Relaxed surfaces of NiPt3 (P4/mmm)

Miller indices refer to the conventional cell with roughly a = 2.8 Å, c = 7.5 Å. A slab's termination, or an adsorbate's site, needn't be the most stable one. Unless it was free, the lattice is the bulk crystal's, which may come from another functional.

A (102) slab (4 Ni and 12 Pt atoms, net moment 8 μB), relaxed in r2SCAN:
16
Lattice="2.7437 0 0 0 9.3447 0 0 0 21.0745" pbc="T T F"
Pt 1.372 0.602 7.164
Pt 0 3.025 7.224
Ni 0 7.663 7.188
Pt 1.372 5.441 7.278
Pt 1.372 8.327 9.309
Ni 0 6.094 9.372
Pt 0 1.455 9.463
Pt 1.372 3.894 9.599
Pt 1.372 6.739 11.475
Pt 0 9.179 11.612
Ni 0 4.539 11.702
Pt 1.372 2.307 11.766
Pt 1.372 5.193 13.797
Pt 1.372 0.687 13.911
Ni 0 2.971 13.886
Pt 0 7.609 13.85

A (102) slab with H2O added as an adsorbate (2 H, 12 Ni, 1 O and 36 Pt atoms, net moment 23.1 μB), relaxed in r2SCAN with the first 24 atoms held:
51
Lattice="8.231 0 0 0 9.3447 0 0 0 21.0745" pbc="T T F"
Pt 1.372 0.602 5.914
Pt 4.115 0.602 5.914
Pt 6.859 0.602 5.914
Ni 0 7.663 5.938
Ni 2.744 7.663 5.938
Ni 5.487 7.663 5.938
Pt 0 3.025 5.974
Pt 2.744 3.025 5.974
Pt 5.487 3.025 5.974
Pt 1.372 5.441 6.028
Pt 4.115 5.441 6.028
Pt 6.859 5.441 6.028
Ni 0 6.094 8.122
Ni 2.744 6.094 8.122
Ni 5.487 6.094 8.122
Pt 1.372 8.327 8.059
Pt 4.115 8.327 8.059
Pt 6.859 8.327 8.059
Pt 0 1.455 8.213
Pt 2.744 1.455 8.213
Pt 5.487 1.455 8.213
Pt 1.372 3.894 8.349
Pt 4.115 3.894 8.349
Pt 6.859 3.894 8.349
Pt 1.371 6.731 10.221
Pt 4.115 6.737 10.222
Pt 6.86 6.733 10.22
Ni 2.745 4.533 10.443
Ni 5.486 4.535 10.446
Pt 0.001 9.177 10.355
Pt 2.744 9.178 10.357
Pt 5.486 9.179 10.358
Pt 1.361 2.311 10.542
Pt 4.117 2.312 10.52
Pt 6.872 2.314 10.543
Ni 0 4.526 10.462
Pt 1.383 5.179 12.538
Pt 6.848 5.187 12.536
Pt 6.857 0.637 12.649
Ni 5.436 2.949 12.633
Ni 2.809 2.952 12.615
Pt 4.115 5.199 12.554
Pt 0.001 7.584 12.601
Pt 2.747 7.588 12.601
Pt 5.482 7.588 12.601
Pt 1.374 0.64 12.655
Pt 4.114 0.671 12.661
Ni 8.21 2.957 12.749
O 0.045 2.973 14.823
H 0.499 2.14 15.024
H 0.653 3.681 15.076

A (102) slab with NH3 added as an adsorbate (3 H, 1 N, 12 Ni and 36 Pt atoms, net moment 23 μB), relaxed in r2SCAN with the first 24 atoms held:
52
Lattice="8.231 0 0 0 9.3447 0 0 0 21.0745" pbc="T T F"
Pt 1.372 0.602 5.914
Pt 4.115 0.602 5.914
Pt 6.859 0.602 5.914
Ni 0 7.663 5.938
Ni 2.744 7.663 5.938
Ni 5.487 7.663 5.938
Pt 0 3.025 5.974
Pt 2.744 3.025 5.974
Pt 5.487 3.025 5.974
Pt 1.372 5.441 6.028
Pt 4.115 5.441 6.028
Pt 6.859 5.441 6.028
Ni 0 6.094 8.122
Ni 2.744 6.094 8.122
Ni 5.487 6.094 8.122
Pt 1.372 8.327 8.059
Pt 4.115 8.327 8.059
Pt 6.859 8.327 8.059
Pt 0 1.455 8.213
Pt 2.744 1.455 8.213
Pt 5.487 1.455 8.213
Pt 1.372 3.894 8.349
Pt 4.115 3.894 8.349
Pt 6.859 3.894 8.349
Pt 1.373 6.734 10.221
Pt 4.114 6.734 10.221
Pt 6.859 6.734 10.224
Ni 5.492 4.532 10.443
Ni 8.227 4.532 10.443
Pt 0.001 9.177 10.358
Pt 2.744 9.18 10.356
Pt 5.487 9.177 10.358
Pt 1.386 2.319 10.55
Pt 4.101 2.319 10.55
Pt 6.859 2.293 10.502
Ni 2.744 4.529 10.461
Pt 1.36 5.187 12.532
Pt 4.128 5.187 12.532
Pt 6.859 5.182 12.55
Ni 5.524 2.956 12.617
Ni 8.194 2.956 12.617
Pt 2.744 7.584 12.601
Pt 5.493 7.589 12.602
Pt 8.226 7.589 12.602
Pt 1.366 0.643 12.652
Pt 4.121 0.643 12.652
Pt 6.859 0.671 12.664
Ni 2.744 2.948 12.794
N 2.744 3.003 14.812
H 1.923 2.521 15.166
H 3.564 2.521 15.166
H 2.744 3.953 15.17

A (102) slab with NH3 added as an adsorbate (3 H, 1 N, 12 Ni and 36 Pt atoms, net moment 23 μB), relaxed in r2SCAN with the first 24 atoms held:
52
Lattice="8.231 0 0 0 9.3447 0 0 0 21.0745" pbc="T T F"
Pt 1.372 0.602 5.914
Pt 4.115 0.602 5.914
Pt 6.859 0.602 5.914
Ni 0 7.663 5.938
Ni 2.744 7.663 5.938
Ni 5.487 7.663 5.938
Pt 0 3.025 5.974
Pt 2.744 3.025 5.974
Pt 5.487 3.025 5.974
Pt 1.372 5.441 6.028
Pt 4.115 5.441 6.028
Pt 6.859 5.441 6.028
Ni 0 6.094 8.122
Ni 2.744 6.094 8.122
Ni 5.487 6.094 8.122
Pt 1.372 8.327 8.059
Pt 4.115 8.327 8.059
Pt 6.859 8.327 8.059
Pt 0 1.455 8.213
Pt 2.744 1.455 8.213
Pt 5.487 1.455 8.213
Pt 1.372 3.894 8.349
Pt 4.115 3.894 8.349
Pt 6.859 3.894 8.349
Pt 1.369 6.731 10.22
Pt 4.118 6.731 10.22
Pt 6.859 6.732 10.225
Ni 2.744 4.529 10.449
Ni 5.496 4.522 10.448
Ni 8.223 4.522 10.448
Pt 2.744 9.162 10.35
Pt 5.494 9.181 10.391
Pt 8.225 9.181 10.391
Pt 1.374 2.298 10.512
Pt 4.113 2.298 10.512
Pt 6.859 2.266 10.533
Pt 1.373 5.169 12.545
Pt 4.114 5.169 12.545
Ni 0.016 2.967 12.623
Ni 2.744 2.964 12.63
Ni 5.472 2.967 12.623
Pt 6.859 5.165 12.553
Pt 0.004 7.563 12.589
Pt 2.744 7.586 12.599
Pt 5.483 7.563 12.589
Pt 1.397 0.669 12.662
Pt 4.091 0.669 12.662
Pt 6.859 0.71 12.765
N 6.859 0.474 14.889
H 6.032 9.293 15.15
H 7.686 9.293 15.15
H 6.859 1.367 15.368
